Relaxed structures from a DFT study of gaseous GaH3(NCMe); name: (acetonitrile)trihydridogallium

They can include metastable forms and fragments. An ion may have rearranged or come apart. Learned potentials proposed many of the starting structures.

The neutral form of GaH3(NCMe) (2 C, 1 Ga, 6 H and 1 N atoms, singlet), relaxed in ωB97X-D3(BJ):
10
pbc="F F F"
Ga -1.667 -1.706 0.766
H -2.635 -1.609 -0.473
H -0.682 -2.933 0.85
H -2.094 -0.998 2.106
C 1.508 1.544 -0.694
C 0.54 0.553 -0.244
N -0.219 -0.225 0.108
H 2.295 1.05 -1.265
H 1.008 2.28 -1.325
H 1.945 2.044 0.171

The cation of GaH3(NCMe) (2 C, 1 Ga, 6 H and 1 N atoms, charge +1, doublet), relaxed in ωB97X-D3(BJ):
10
pbc="F F F"
Ga -1.731 -1.459 0.53
H -3.01 -1.202 -0.258
H -0.88 -2.816 0.935
H -1.399 -1.776 2.118
C 1.517 1.536 -0.691
C 0.503 0.581 -0.289
N -0.297 -0.174 0.029
H 2.306 1.558 0.063
H 1.931 1.229 -1.654
H 1.059 2.523 -0.782

The anion of GaH3(NCMe) (2 C, 1 Ga, 6 H and 1 N atoms, charge -1, doublet), relaxed in ωB97X-D3(BJ):
10
pbc="F F F"
Ga -1.458 -1.534 0.712
H -2.067 -2.023 -0.695
H -0.659 -2.7 1.482
H -2.556 -0.824 1.651
C 1.423 1.497 -0.695
C 0.355 0.416 -0.629
N -0.101 -0.131 0.353
H 2.268 1.143 -1.293
H 1.019 2.383 -1.195
H 1.776 1.773 0.309

The neutral form of GaH2(NCMe) (2 C, 1 Ga, 5 H and 1 N atoms, doublet), relaxed in ωB97X-D3(BJ):
9
pbc="F F F"
Ga -1.988 -1.953 -0.165
H -3.199 -1.044 0.306
H -1.794 -2.318 -1.696
C 1.543 1.193 0.334
C 0.424 0.287 0.113
N -0.454 -0.426 -0.059
H 2.146 1.254 -0.572
H 2.157 0.821 1.155
H 1.164 2.185 0.585

The cation of GaH2(NCMe) (2 C, 1 Ga, 5 H and 1 N atoms, charge +1, singlet), relaxed in ωB97X-D3(BJ):
9
pbc="F F F"
Ga -2.058 -1.595 -0.449
H -3.151 -1.179 0.538
H -1.643 -2.536 -1.581
C 1.528 1.185 0.332
C 0.4 0.31 0.085
N -0.491 -0.383 -0.11
H 2.15 1.23 -0.564
H 2.109 0.786 1.167
H 1.158 2.182 0.582

The anion of GaH2(NCMe) (2 C, 1 Ga, 5 H and 1 N atoms, charge -1, singlet), relaxed in ωB97X-D3(BJ):
9
pbc="F F F"
Ga -0.592 -0.312 3.179
H -0.817 -1.353 1.832
H 0.053 0.933 2.18
C 0.081 -0.111 -0.8
C 0.521 0.6 -1.998
N 0.865 1.154 -2.946
H 0.672 -1.015 -0.659
H 0.183 0.499 0.104
H -0.966 -0.396 -0.893
